Relaxed structures: Fm-3m ErAs(100) on Fm-3m TiN(100)

5 cells of ErAs(100) on 9 of TiN(100), with [031] along [011]; the film is strained by −1.1% and −1.1% in the plane and +0.5% along its normal. The learned potential PET-MAD placed the film on the substrate, for up to three pairs of terminations. DFT then relaxed up to 6 Å on each side of the interface, with the rest of the substrate held and the rest of the film rigid, and the same atoms of each slab alone.

The interface (25 As, 25 Er, 54 N and 54 Ti atoms), relaxed in r2SCAN+rVV10:
158
Lattice="8.9787 0 0 0 8.9787 0 0 0 38.4" pbc="T T F"
N 0.001 0 6.557
N 2.994 0 6.557
N 5.987 0 6.557
N 0.001 2.993 6.557
N 2.994 2.993 6.557
N 5.987 2.993 6.557
N 0.001 5.985 6.557
N 2.994 5.985 6.557
N 5.987 5.985 6.557
Ti 1.496 1.494 6.74
Ti 4.489 1.494 6.74
Ti 7.482 1.494 6.74
Ti 1.496 4.487 6.74
Ti 4.489 4.487 6.74
Ti 7.482 4.487 6.74
Ti 1.496 7.48 6.74
Ti 4.489 7.48 6.74
Ti 7.482 7.48 6.74
N 1.496 1.495 8.72
N 4.489 1.495 8.72
N 7.482 1.495 8.72
Ti 2.991 2.991 8.741
Ti 5.984 2.991 8.741
Ti 8.976 2.991 8.741
N 1.496 4.488 8.72
N 4.489 4.488 8.72
N 7.482 4.488 8.72
Ti 2.991 5.984 8.741
Ti 5.984 5.984 8.741
Ti 8.976 5.984 8.741
N 1.496 7.481 8.72
N 4.489 7.481 8.72
N 7.482 7.481 8.72
Ti 2.991 8.977 8.741
Ti 5.984 8.977 8.741
Ti 8.976 8.977 8.741
Ti 1.494 1.496 10.821
Ti 4.487 1.496 10.821
Ti 7.48 1.496 10.821
Ti 1.494 4.489 10.821
Ti 4.487 4.489 10.821
Ti 7.48 4.489 10.821
Ti 1.494 7.482 10.821
Ti 4.487 7.482 10.821
Ti 7.48 7.482 10.821
N -0.001 2.992 10.85
N 2.992 2.992 10.85
N 5.985 2.992 10.85
N -0.001 5.984 10.85
N 2.992 5.984 10.85
N 5.985 5.984 10.85
N -0.001 8.977 10.85
N 2.992 8.977 10.85
N 5.985 8.977 10.85
Ti 5.975 0.005 12.948
N 1.495 1.498 12.919
N 4.489 1.496 12.916
N 7.482 1.492 12.915
Ti 2.989 2.981 12.949
N 1.498 4.491 12.911
N 4.484 4.486 12.915
N 7.482 4.489 12.935
N 1.493 7.48 12.923
N 4.489 7.481 12.919
N 7.478 7.485 12.911
Ti 2.988 8.975 12.949
Ti 5.993 2.996 12.954
Ti 8.972 2.996 12.955
Ti 2.997 5.997 12.951
Ti 5.984 5.975 12.954
Ti 8.972 5.984 12.955
Ti 0.011 8.976 12.952
N 5.991 0.009 15.049
Ti 1.492 1.466 15.027
Ti 4.462 1.491 15.023
Ti 7.5 1.532 15.014
Ti 1.461 4.5 15.007
Ti 4.524 4.476 15.013
Ti 7.471 7.448 15.006
Ti 1.525 7.486 15.033
Ti 4.478 7.507 15.026
N 2.991 0 15.091
N 0.005 2.995 15.081
N 2.983 2.997 15.05
N 5.985 2.984 15.082
Ti 7.475 4.49 15.066
N -0.001 5.992 15.08
N 3 5.977 15.057
N 5.976 5.987 15.079
N 8.971 8.967 15.059
Ti 6.009 0.043 17.008
Ti 2.946 3.006 17.01
Ti 3.041 5.955 17.038
Ti 8.955 8.927 17.041
N 7.514 1.474 17.107
Ti 0.033 3.004 17.112
Ti 5.983 2.954 17.126
N 4.468 4.449 17.104
N 1.516 4.513 17.075
Ti 5.943 5.999 17.108
Ti 8.977 6.019 17.098
N 7.45 7.498 17.073
Ti 2.991 0.004 17.208
N 1.463 1.489 17.182
N 4.475 1.519 17.159
N 1.515 7.443 17.217
N 4.516 7.509 17.181
N 7.475 4.504 17.385
Er 7.42 4.607 19.916
As 2.927 0.157 20.032
As 6.475 1.914 19.972
As 1.151 3.71 19.968
As 4.683 5.555 19.957
As 8.317 7.365 19.961
Er 1.97 6.491 20.15
Er 0.25 1.084 20.182
Er 3.859 2.828 20.214
Er 5.568 8.179 20.198
As 0.214 1.042 22.933
Er 6.509 1.968 22.934
As 3.806 2.851 22.944
Er 1.095 3.743 22.932
As 7.403 4.641 22.866
Er 4.729 5.538 22.932
As 2.022 6.425 22.921
Er 8.307 7.311 22.931
As 5.618 8.235 22.938
Er 2.913 0.144 22.951
As 2.915 0.149 25.788
Er 0.222 1.047 25.788
As 6.507 1.945 25.788
Er 3.813 2.843 25.788
As 1.119 3.741 25.788
Er 7.404 4.639 25.788
As 4.711 5.536 25.788
Er 2.017 6.434 25.788
As 8.302 7.332 25.788
Er 5.609 8.23 25.788
Er 2.917 0.152 28.714
As 0.222 1.049 28.683
Er 6.509 1.947 28.714
As 3.813 2.845 28.683
Er 1.122 3.743 28.714
As 7.405 4.64 28.683
Er 4.713 5.539 28.714
As 2.017 6.436 28.683
Er 8.305 7.335 28.714
As 5.609 8.232 28.683
Er 0.221 1.051 31.524
Er 3.813 2.846 31.524
Er 7.404 4.642 31.524
Er 2.017 6.438 31.524
Er 5.608 8.234 31.524
As 2.916 0.152 31.681
As 6.508 1.948 31.681
As 1.121 3.744 31.681
As 4.712 5.54 31.681
As 8.304 7.335 31.681

The strained slab of Fm-3m ErAs(100) alone (25 As and 25 Er atoms), relaxed in r2SCAN+rVV10:
50
Lattice="8.9787 0 0 0 8.9787 0 0 0 25.6" pbc="T T F"
As 2.917 0.144 6.992
As 6.509 1.94 6.992
As 1.121 3.736 6.992
As 4.713 5.531 6.992
As 8.305 7.327 6.992
Er 0.224 1.042 7.159
Er 3.815 2.838 7.159
Er 7.407 4.634 7.159
Er 2.019 6.429 7.159
Er 5.611 8.225 7.159
Er 2.917 0.144 9.915
As 0.224 1.042 9.946
Er 6.509 1.94 9.915
As 3.815 2.838 9.946
Er 1.122 3.736 9.915
As 7.407 4.633 9.946
Er 4.713 5.531 9.915
As 2.019 6.429 9.946
Er 8.305 7.327 9.915
As 5.611 8.225 9.946
As 2.917 0.144 12.8
Er 0.224 1.042 12.8
As 6.509 1.939 12.8
Er 3.815 2.837 12.8
As 1.122 3.735 12.8
Er 7.407 4.633 12.8
As 4.713 5.531 12.8
Er 2.019 6.429 12.8
As 8.305 7.327 12.8
Er 5.611 8.224 12.8
Er 2.92 0.146 15.726
As 0.224 1.043 15.695
Er 6.511 1.942 15.726
As 3.815 2.839 15.695
Er 1.124 3.737 15.726
As 7.407 4.635 15.695
Er 4.715 5.533 15.726
As 2.02 6.431 15.695
Er 8.307 7.329 15.726
As 5.611 8.226 15.695
Er 0.223 1.045 18.536
Er 3.815 2.841 18.536
Er 7.406 4.636 18.536
Er 2.019 6.432 18.536
Er 5.611 8.228 18.536
As 2.919 0.147 18.693
As 6.51 1.943 18.693
As 1.123 3.738 18.693
As 4.715 5.534 18.693
As 8.306 7.33 18.693
